Relaxed structures: Fm-3m Pt(100) on I4/m Hf5Te4(110)

8 cells of Pt(100) on 2 of Hf5Te4(110), with [001] along [001]; the film is strained by −4.1% and −4.2% in the plane and +5.7% along its normal. The learned potential PET-MAD placed the film on the substrate, for up to three pairs of terminations. DFT then relaxed up to 6 Å on each side of the interface, with the rest of the substrate held and the rest of the film rigid, and the same atoms of each slab alone.

The interface (Hf20Pt48Te16), relaxed in r2SCAN+rVV10:
84
Lattice="3.7734 0 0 0 15.0812 0 0 0 38.4" pbc="T T F"
Te 1.885 5.839 6.601
Te 3.772 13.38 6.601
Hf 1.883 0.43 7.02
Hf 3.769 7.97 7.02
Te 3.773 2.562 7.32
Te 1.886 10.103 7.32
Hf 0 5.094 8.704
Hf 1.887 12.634 8.704
Hf 1.883 7.534 9.213
Hf 3.769 15.075 9.213
Hf 1.887 2.426 9.572
Hf 0 9.966 9.572
Te 1.887 5.004 10.924
Te 0 12.544 10.924
Hf 0 7.104 11.59
Hf 1.887 14.645 11.59
Te 0 1.761 11.699
Te 1.887 9.302 11.699
Te 0 5.779 14.167
Te 1.887 13.32 14.167
Hf 0 0.436 14.276
Hf 1.887 7.977 14.276
Te 1.887 2.531 14.842
Te 0.001 10.091 14.932
Hf 1.888 5.091 16.201
Hf 0.001 12.665 16.385
Hf 0.001 7.504 16.694
Hf 1.888 15.079 16.72
Hf 0 2.413 17.002
Hf 1.888 10.029 17.118
Te 0.002 4.927 18.314
Te 1.888 12.562 18.676
Te 1.887 1.999 19.147
Te 0.001 9.178 19.136
Hf 0.002 14.827 19.357
Hf 1.89 6.693 19.621
Pt 1.892 0.497 21.329
Pt 1.892 4.389 21.355
Pt 1.892 11.886 21.442
Pt 0.006 2.482 21.546
Pt 0.005 6.245 21.499
Pt 0.006 10.017 21.608
Pt 0.006 13.709 21.634
Pt 1.892 8.147 21.724
Pt 0.006 0.575 23.598
Pt 1.893 2.445 23.575
Pt 0.006 4.335 23.559
Pt 0.006 11.867 23.644
Pt 1.893 13.77 23.64
Pt 1.893 6.181 23.65
Pt 0.006 8.102 23.73
Pt 1.893 10.037 23.702
Pt 1.894 0.576 25.713
Pt 0.007 2.45 25.655
Pt 1.894 4.321 25.686
Pt 0.007 6.188 25.727
Pt 1.893 8.093 25.731
Pt 0.007 10.005 25.748
Pt 1.894 11.905 25.732
Pt 0.007 13.784 25.696
Pt 0.007 0.567 27.794
Pt 1.893 2.452 27.794
Pt 0.007 4.337 27.794
Pt 1.893 6.223 27.794
Pt 0.007 8.108 27.794
Pt 1.893 9.993 27.794
Pt 0.007 11.878 27.794
Pt 1.893 13.763 27.794
Pt 1.891 0.565 29.867
Pt 0.004 2.45 29.867
Pt 1.891 4.335 29.867
Pt 0.004 6.22 29.867
Pt 1.891 8.106 29.867
Pt 0.004 9.991 29.867
Pt 1.891 11.876 29.867
Pt 0.004 13.761 29.867
Pt 0.001 0.564 31.897
Pt 1.888 2.449 31.897
Pt 0.001 4.335 31.897
Pt 1.888 6.22 31.897
Pt 0.001 8.105 31.897
Pt 1.888 9.99 31.897
Pt 0.001 11.875 31.897
Pt 1.888 13.76 31.897

The strained slab of Fm-3m Pt(100) alone (Pt48), relaxed in r2SCAN+rVV10:
48
Lattice="3.7734 0 0 0 15.0812 0 0 0 24" pbc="T T F"
Pt 1.898 0.548 6.838
Pt 0.012 2.433 6.838
Pt 1.898 4.319 6.838
Pt 0.012 6.204 6.838
Pt 1.898 8.089 6.838
Pt 0.012 9.974 6.838
Pt 1.898 11.859 6.838
Pt 0.011 13.744 6.838
Pt 0.012 0.548 8.878
Pt 1.899 2.434 8.877
Pt 0.012 4.319 8.877
Pt 1.899 6.204 8.877
Pt 0.012 8.089 8.877
Pt 1.899 9.974 8.877
Pt 0.012 11.859 8.877
Pt 1.899 13.744 8.877
Pt 1.9 0.549 10.945
Pt 0.013 2.434 10.945
Pt 1.9 4.319 10.945
Pt 0.013 6.204 10.945
Pt 1.9 8.089 10.945
Pt 0.013 9.975 10.945
Pt 1.9 11.86 10.945
Pt 0.013 13.745 10.945
Pt 0.014 0.549 13.03
Pt 1.901 2.434 13.03
Pt 0.014 4.319 13.03
Pt 1.901 6.205 13.03
Pt 0.014 8.09 13.03
Pt 1.901 9.975 13.03
Pt 0.014 11.86 13.03
Pt 1.901 13.745 13.03
Pt 1.898 0.547 15.103
Pt 0.012 2.432 15.103
Pt 1.898 4.317 15.103
Pt 0.012 6.202 15.103
Pt 1.898 8.088 15.103
Pt 0.012 9.973 15.103
Pt 1.898 11.858 15.103
Pt 0.012 13.743 15.103
Pt 0.009 0.546 17.133
Pt 1.896 2.431 17.133
Pt 0.009 4.317 17.133
Pt 1.896 6.202 17.133
Pt 0.009 8.087 17.133
Pt 1.896 9.972 17.133
Pt 0.009 11.857 17.133
Pt 1.896 13.742 17.133
